Relaxed surfaces of ScSi (I41/amd)

Miller indices refer to the conventional cell with roughly a = 3.8 Å, c = 19.9 Å. A slab's termination, or an adsorbate's site, needn't be the most stable one. Unless it was free, the lattice is the bulk crystal's, which may come from another functional.

A (001) slab (4 Sc and 4 Si atoms), relaxed in r2SCAN:
8
Lattice="3.8093 0 0 0 3.8093 0 0 0 22.6722" pbc="T T F"
Sc 0 2.857 7.556
Si 1.905 0.952 8.019
Si 1.905 2.857 9.652
Sc 0 0.952 10.23
Sc 1.905 2.857 12.442
Si 0 0.952 13.02
Si 1.905 0.952 14.653
Sc 0 2.857 15.116

A (001) slab with H added as an adsorbate (1 H, 16 Sc and 16 Si atoms), relaxed in r2SCAN with the first 16 atoms held:
33
Lattice="7.6187 0 0 0 7.6187 0 0 0 22.6722" pbc="T T F"
Sc 0 2.857 6.306
Sc 3.809 2.857 6.306
Sc 0 6.666 6.306
Sc 3.809 6.666 6.306
Si 1.905 0.952 6.769
Si 5.714 0.952 6.769
Si 1.905 4.762 6.769
Si 5.714 4.762 6.769
Si 1.905 2.857 8.402
Si 5.714 2.857 8.402
Si 1.905 6.666 8.402
Si 5.714 6.666 8.402
Sc 0 0.952 8.98
Sc 3.809 0.952 8.98
Sc 0 4.762 8.98
Sc 3.809 4.762 8.98
Sc 1.894 2.891 11.175
Sc 5.724 2.891 11.175
Sc 1.894 6.633 11.175
Sc 5.724 6.633 11.175
Si 3.809 0.952 11.703
Si 0 0.952 11.77
Si 3.809 4.762 11.8
Si 0 4.762 11.85
Si 1.991 0.952 13.278
Si 5.627 0.952 13.278
Si 1.866 4.762 13.472
Si 5.752 4.762 13.472
Sc 3.809 2.854 13.852
Sc 3.809 6.669 13.852
Sc 0 2.711 13.969
Sc 0 6.812 13.969
H 0 0.952 15.09

A (001) slab with H added as an adsorbate (1 H, 16 Sc and 16 Si atoms), relaxed in r2SCAN with the first 16 atoms held:
33
Lattice="7.6187 0 0 0 7.6187 0 0 0 22.6722" pbc="T T F"
Sc 0 2.857 6.306
Sc 3.809 2.857 6.306
Sc 0 6.666 6.306
Sc 3.809 6.666 6.306
Si 1.905 0.952 6.769
Si 5.714 0.952 6.769
Si 1.905 4.762 6.769
Si 5.714 4.762 6.769
Si 1.905 2.857 8.402
Si 5.714 2.857 8.402
Si 1.905 6.666 8.402
Si 5.714 6.666 8.402
Sc 0 0.952 8.98
Sc 3.809 0.952 8.98
Sc 0 4.762 8.98
Sc 3.809 4.762 8.98
Sc 1.911 2.857 11.185
Sc 5.708 2.857 11.185
Sc 1.894 6.666 11.169
Sc 5.725 6.666 11.169
Si 3.809 0.949 11.767
Si 0 0.959 11.793
Si 0 4.755 11.793
Si 3.809 4.765 11.767
Si 1.915 0.945 13.36
Si 5.703 0.945 13.36
Si 1.915 4.769 13.36
Si 5.703 4.769 13.36
Sc 3.809 2.857 13.896
Sc 0 6.666 13.888
Sc 3.809 6.666 13.861
Sc 0 2.857 14.059
H 0 2.857 15.933

A (001) slab with N added as an adsorbate (1 N, 16 Sc and 16 Si atoms), relaxed in r2SCAN with the first 16 atoms held:
33
Lattice="7.6187 0 0 0 7.6187 0 0 0 22.6722" pbc="T T F"
Sc 0 2.857 6.306
Sc 3.809 2.857 6.306
Sc 0 6.666 6.306
Sc 3.809 6.666 6.306
Si 1.905 0.952 6.769
Si 5.714 0.952 6.769
Si 1.905 4.762 6.769
Si 5.714 4.762 6.769
Si 1.905 2.857 8.402
Si 5.714 2.857 8.402
Si 1.905 6.666 8.402
Si 5.714 6.666 8.402
Sc 0 0.952 8.98
Sc 3.809 0.952 8.98
Sc 0 4.762 8.98
Sc 3.809 4.762 8.98
Sc 1.879 2.84 11.24
Sc 5.715 2.872 11.156
Sc 1.879 6.683 11.24
Sc 5.715 6.651 11.156
Si 3.804 0.952 11.69
Si 7.608 0.952 11.705
Si 3.789 4.762 11.783
Si 7.609 4.762 11.85
Si 5.62 0.952 13.219
Si 1.889 4.762 13.45
Si 5.68 4.762 13.385
Si 1.966 0.952 13.552
Sc 3.806 2.832 13.874
Sc 3.806 6.691 13.874
Sc 7.609 2.696 13.998
Sc 7.609 6.827 13.998
N 0.644 0.952 14.774

A (001) slab with N added as an adsorbate (1 N, 16 Sc and 16 Si atoms), relaxed in r2SCAN with the first 16 atoms held:
33
Lattice="7.6187 0 0 0 7.6187 0 0 0 22.6722" pbc="T T F"
Sc 0 2.857 6.306
Sc 3.809 2.857 6.306
Sc 0 6.666 6.306
Sc 3.809 6.666 6.306
Si 1.905 0.952 6.769
Si 5.714 0.952 6.769
Si 1.905 4.762 6.769
Si 5.714 4.762 6.769
Si 1.905 2.857 8.402
Si 5.714 2.857 8.402
Si 1.905 6.666 8.402
Si 5.714 6.666 8.402
Sc 0 0.952 8.98
Sc 3.809 0.952 8.98
Sc 0 4.762 8.98
Sc 3.809 4.762 8.98
Sc 1.892 2.82 11.213
Sc 5.726 2.82 11.213
Sc 1.892 6.703 11.213
Sc 5.726 6.703 11.213
Si 0 0.952 11.668
Si 3.809 0.952 11.746
Si 3.809 4.762 11.745
Si 0 4.762 11.795
Si 1.982 4.762 13.365
Si 5.637 4.762 13.365
Si 1.748 0.952 13.535
Si 5.871 0.952 13.535
Sc 3.809 2.745 13.861
Sc 3.809 6.778 13.861
Sc 0 2.927 13.951
Sc 0 6.596 13.951
N 0 0.952 14.487
